Relaxed crystal structures

Pt2InAs (P-6m2), relaxed in r2SCAN+rVV10:
{"group": "P-6m2", "cell": {"a": 3.98, "c": 5.469}, "sites": [["Pt", "2g", 0, 0, 0.2412], ["As", "1c", "1/3", "2/3", 0], ["In", "1f", "2/3", "1/3", 0.5]]}

InTa2AsSe2 (P-6m2), relaxed in r2SCAN+rVV10:
{"group": "P-6m2", "cell": {"a": 3.396, "c": 12.792}, "sites": [["In", "1a", 0, 0, 0], ["Se", "2g", 0, 0, 0.2344], ["Ta", "2h", "1/3", "2/3", 0.3658], ["As", "1b", 0, 0, 0.5]]}

TaInAsSe (P3m1), relaxed in r2SCAN+rVV10:
{"group": "P3m1", "cell": {"a": 3.463, "c": 8.836}, "sites": [["In", "1a", 0, 0, 0], ["As", "1a", 0, 0, 0.3099], ["Ta", "1b", "1/3", "2/3", 0.4888], ["Se", "1a", 0, 0, 0.6785]]}

In2BiAs2 (P-6m2), relaxed in r2SCAN+rVV10:
{"group": "P-6m2", "cell": {"a": 4.052, "c": 9.533}, "sites": [["Bi", "1a", 0, 0, 0], ["As", "2h", "1/3", "2/3", 0.2075], ["In", "2i", "2/3", "1/3", 0.3525]]}

Pt3InAs (P-6m2), relaxed in r2SCAN+rVV10:
{"group": "P-6m2", "cell": {"a": 4.272, "c": 5.621}, "sites": [["Pt", "2g", 0, 0, 0.2586], ["As", "1c", "1/3", "2/3", 0], ["Pt", "1e", "2/3", "1/3", 0], ["In", "1f", "2/3", "1/3", 0.5]]}

In2Pb2As (P-4m2), relaxed in r2SCAN+rVV10:
{"group": "P-4m2", "cell": {"a": 4.848, "c": 6.739}, "sites": [["As", "1a", 0, 0, 0], ["In", "2g", 0, 0.5, 0.1994], ["Pb", "1c", 0.5, 0.5, 0.5], ["Pb", "1d", 0, 0, 0.5]]}

IrInAs (F-43m), relaxed in r2SCAN:
{"group": "F-43m", "cell": {"a": 6.18}, "sites": [["In", "4a", 0, 0, 0], ["As", "4b", 0.5, 0.5, 0.5], ["Ir", "4c", 0.25, 0.25, 0.25]]}

InTaWAsSe2 (P3m1), relaxed in r2SCAN+rVV10:
{"group": "P3m1", "cell": {"a": 3.361, "c": 12.917}, "sites": [["In", "1a", 0, 0, 0], ["Se", "1a", 0, 0, 0.2299], ["Ta", "1b", "1/3", "2/3", 0.3606], ["As", "1a", 0, 0, 0.4944], ["W", "1b", "1/3", "2/3", 0.6219], ["Se", "1a", 0, 0, 0.7488]]}

Sr2PtIn2As3 (P-6m2), relaxed in r2SCAN:
{"group": "P-6m2", "cell": {"a": 4.262, "c": 13.611}, "sites": [["Pt", "1c", "1/3", "2/3", 0], ["As", "1e", "2/3", "1/3", 0], ["Sr", "2g", 0, 0, 0.1631], ["As", "2h", "1/3", "2/3", 0.3125], ["In", "2i", "2/3", "1/3", 0.3971]]}

Sr2IrIn2As3 (P-6m2), relaxed in r2SCAN:
{"group": "P-6m2", "cell": {"a": 4.199, "c": 13.858}, "sites": [["Ir", "1c", "1/3", "2/3", 0], ["As", "1e", "2/3", "1/3", 0], ["Sr", "2g", 0, 0, 0.1664], ["As", "2h", "1/3", "2/3", 0.3131], ["In", "2i", "2/3", "1/3", 0.3992]]}

Ba2PtIn2BiAs2 (P3m1), relaxed in r2SCAN+rVV10:
{"group": "P3m1", "cell": {"a": 4.489, "c": 14.178}, "sites": [["Pt", "1b", "1/3", "2/3", 0.02], ["Bi", "1c", "2/3", "1/3", 0.9874], ["Ba", "1a", 0, 0, 0.1778], ["Ba", "1a", 0, 0, 0.8171], ["As", "1b", "1/3", "2/3", 0.3272], ["As", "1b", "1/3", "2/3", 0.6737], ["In", "1c", "2/3", "1/3", 0.401], ["In", "1c", "2/3", "1/3", 0.5979]]}

Pt2In2As (P3m1), relaxed in r2SCAN:
{"group": "P3m1", "cell": {"a": 4.329, "c": 6.225}, "sites": [["In", "1a", 0, 0, 0], ["Pt", "1b", "1/3", "2/3", 0.2031], ["In", "1b", "1/3", "2/3", 0.6357], ["Pt", "1c", "2/3", "1/3", 0.7824], ["As", "1c", "2/3", "1/3", 0.3384]]}

Ba2PtIn2As3 (P-6m2), relaxed in r2SCAN+rVV10:
{"group": "P-6m2", "cell": {"a": 4.31, "c": 14.058}, "sites": [["Ba", "2g", 0, 0, 0.1682], ["Pt", "1c", "1/3", "2/3", 0], ["In", "2i", "2/3", "1/3", 0.4009], ["As", "1e", "2/3", "1/3", 0], ["As", "2h", "1/3", "2/3", 0.3221]]}

Sr2PtIn2As3 (P-6m2), relaxed in r2SCAN+rVV10:
{"group": "P-6m2", "cell": {"a": 4.244, "c": 13.532}, "sites": [["Sr", "2g", 0, 0, 0.1634], ["Pt", "1c", "1/3", "2/3", 0], ["In", "2i", "2/3", "1/3", 0.3971], ["As", "1e", "2/3", "1/3", 0], ["As", "2h", "1/3", "2/3", 0.3121]]}

Sr2PtInGaAs3 (P3m1), relaxed in r2SCAN:
{"group": "P3m1", "cell": {"a": 4.214, "c": 13.353}, "sites": [["Pt", "1b", "1/3", "2/3", 0.008], ["As", "1c", "2/3", "1/3", 1.0077], ["Sr", "1a", 0, 0, 0.1763], ["Sr", "1a", 0, 0, 0.8405], ["As", "1b", "1/3", "2/3", 0.3289], ["As", "1b", "1/3", "2/3", 0.6839], ["In", "1c", "2/3", "1/3", 0.4163], ["Ga", "1c", "2/3", "1/3", 0.6135]]}

Ca2PtInGaAs3 (P3m1), relaxed in r2SCAN+rVV10:
{"group": "P3m1", "cell": {"a": 4.144, "c": 12.715}, "sites": [["Pt", "1b", "1/3", "2/3", 0.012], ["As", "1c", "2/3", "1/3", 1.011], ["Ca", "1a", 0, 0, 0.1739], ["Ca", "1a", 0, 0, 0.8511], ["As", "1b", "1/3", "2/3", 0.3217], ["As", "1b", "1/3", "2/3", 0.6971], ["In", "1c", "2/3", "1/3", 0.416], ["Ga", "1c", "2/3", "1/3", 0.6225]]}

Ca2PtInGaAs3 (P3m1), relaxed in r2SCAN+rVV10:
{"group": "P3m1", "cell": {"a": 4.13, "c": 12.491}, "sites": [["Pt", "1a", 0, 0, 0], ["In", "1c", "2/3", "1/3", 0.1075], ["As", "1a", 0, 0, 0.2104], ["Ca", "1b", "1/3", "2/3", 0.3651], ["As", "1c", "2/3", "1/3", 0.5039], ["Ca", "1b", "1/3", "2/3", 0.6421], ["As", "1a", 0, 0, 0.8026], ["Ga", "1b", "1/3", "2/3", 0.9042]]}

Ca2PtInGaAs3 (P-3m1), relaxed in r2SCAN+rVV10:
{"group": "P-3m1", "cell": {"a": 4.145, "c": 25.383}, "sites": [["In", "2c", 0, 0, 0.0547], ["As", "2d", "1/3", "2/3", 0.1026], ["Ca", "2d", "1/3", "2/3", 0.8243], ["Pt", "2d", "1/3", "2/3", 0.2594], ["As", "2c", 0, 0, 0.2561], ["Ca", "2d", "1/3", "2/3", 0.6622], ["As", "2d", "1/3", "2/3", 0.4157], ["Ga", "2c", 0, 0, 0.4519]]}

Ca2PtInGaAs3 (P-6m2), relaxed in r2SCAN+rVV10:
{"group": "P-6m2", "cell": {"a": 4.142, "c": 25.456}, "sites": [["In", "2g", 0, 0, 0.0547], ["As", "2h", "1/3", "2/3", 0.1024], ["Ca", "2i", "2/3", "1/3", 0.1756], ["Pt", "2h", "1/3", "2/3", 0.2586], ["As", "2g", 0, 0, 0.2563], ["Ca", "2i", "2/3", "1/3", 0.3371], ["As", "2h", "1/3", "2/3", 0.4147], ["Ga", "2g", 0, 0, 0.4515]]}
